Relaxed surfaces of MnCoAl5 (Cmcm)

Miller indices refer to the conventional cell with roughly a = 7.7 Å, b = 13.3 Å, c = 7.7 Å. A slab's termination, or an adsorbate's site, needn't be the most stable one. Unless it was free, the lattice is the bulk crystal's, which may come from another functional.

A (010) slab with Cl added as an adsorbate (Al80ClCo16Mn16, net moment 4 μB), relaxed in r2SCAN with the first 58 atoms held:
113
Lattice="7.8223 0 0 0 15.2972 0 0 0 27.4422" pbc="T T F"
Al 0.108 3.839 5.936
Al 3.803 3.839 5.936
Al 5.867 7.658 6.529
Al 5.867 0.023 6.553
Mn 5.867 2.515 6.684
Mn 5.867 5.163 6.688
Mn 5.867 10.136 6.668
Mn 5.867 12.845 6.704
Al 0.44 1.502 7.147
Al 3.471 1.502 7.147
Al 0.44 6.177 7.143
Al 3.472 6.177 7.143
Al 0.47 9.155 7.117
Al 3.441 9.155 7.117
Al 0.483 13.809 7.109
Al 3.428 13.809 7.109
Co 1.956 3.827 7.534
Co 1.956 11.481 7.579
Co 1.956 0.025 8.157
Co 1.956 7.65 8.172
Al 4.246 11.483 8.304
Al 7.488 11.483 8.304
Al 4.294 3.835 8.515
Al 7.44 3.835 8.515
Al 5.867 1.528 9.027
Al 5.867 6.143 9.03
Al 5.867 9.169 9.013
Al 5.867 13.819 9.035
Al 1.956 2.287 9.337
Al 1.956 5.382 9.324
Al 1.956 9.948 9.313
Al 1.956 13.021 9.316
Al 0.342 7.682 9.849
Al 3.569 7.682 9.849
Al 0.365 0 9.859
Al 3.546 0 9.859
Co 5.867 11.5 10.055
Co 5.867 3.829 10.278
Co 5.867 0.017 10.943
Co 5.867 7.673 10.921
Al 4.352 2.261 11.17
Al 7.381 2.261 11.17
Al 4.363 5.409 11.168
Al 7.371 5.409 11.168
Al 4.399 9.963 11.153
Al 7.335 9.963 11.153
Al 4.383 13.005 11.164
Al 7.35 13.005 11.164
Mn 1.956 1.365 11.631
Mn 1.956 6.326 11.617
Mn 1.956 9.025 11.607
Mn 1.956 13.941 11.61
Al 1.956 3.842 12.009
Al 1.956 11.484 11.952
Al 3.922 7.685 12.464
Al 7.811 7.685 12.464
Al 0.011 15.279 12.478
Al 3.9 15.279 12.478
Al 5.867 3.825 12.936
Al 5.867 11.483 12.973
Mn 5.867 1.345 13.323
Mn 5.867 6.302 13.314
Mn 5.867 9.023 13.311
Mn 5.867 13.942 13.306
Al 0.453 2.258 13.775
Al 3.459 2.258 13.775
Al 0.445 5.406 13.773
Al 3.466 5.406 13.773
Al 0.471 9.961 13.782
Al 3.44 9.961 13.782
Al 0.487 13.006 13.784
Al 3.424 13.006 13.784
Co 1.956 7.658 14.013
Co 1.956 15.284 14.032
Co 1.956 3.833 14.675
Co 1.956 11.473 14.89
Al 4.278 7.669 15.085
Al 7.455 7.669 15.085
Al 4.257 15.284 15.09
Al 7.476 15.284 15.09
Al 5.867 2.283 15.621
Al 5.867 5.381 15.612
Al 5.867 9.937 15.601
Al 5.867 13.029 15.592
Al 1.956 1.529 15.912
Al 1.956 6.132 15.914
Al 1.956 9.169 15.912
Al 1.956 13.778 15.928
Al 0.378 3.831 16.431
Al 3.533 3.831 16.431
Al 0.31 11.476 16.594
Al 3.601 11.476 16.594
Co 5.867 0.021 16.766
Co 5.867 7.634 16.788
Co 5.867 11.496 17.331
Co 5.867 3.835 17.41
Al 4.352 1.486 17.804
Al 7.381 1.486 17.804
Al 4.347 6.168 17.805
Al 7.387 6.168 17.805
Al 4.412 9.173 17.819
Al 7.322 9.173 17.819
Al 4.411 13.782 17.818
Al 7.322 13.782 17.818
Mn 1.956 10.116 18.247
Mn 1.956 2.5 18.258
Mn 1.956 5.156 18.255
Mn 1.956 12.831 18.266
Al 1.956 0.005 18.395
Al 1.956 7.646 18.381
Al 4.017 3.829 19.01
Al 7.717 3.829 19.01
Cl 1.956 11.461 20.106
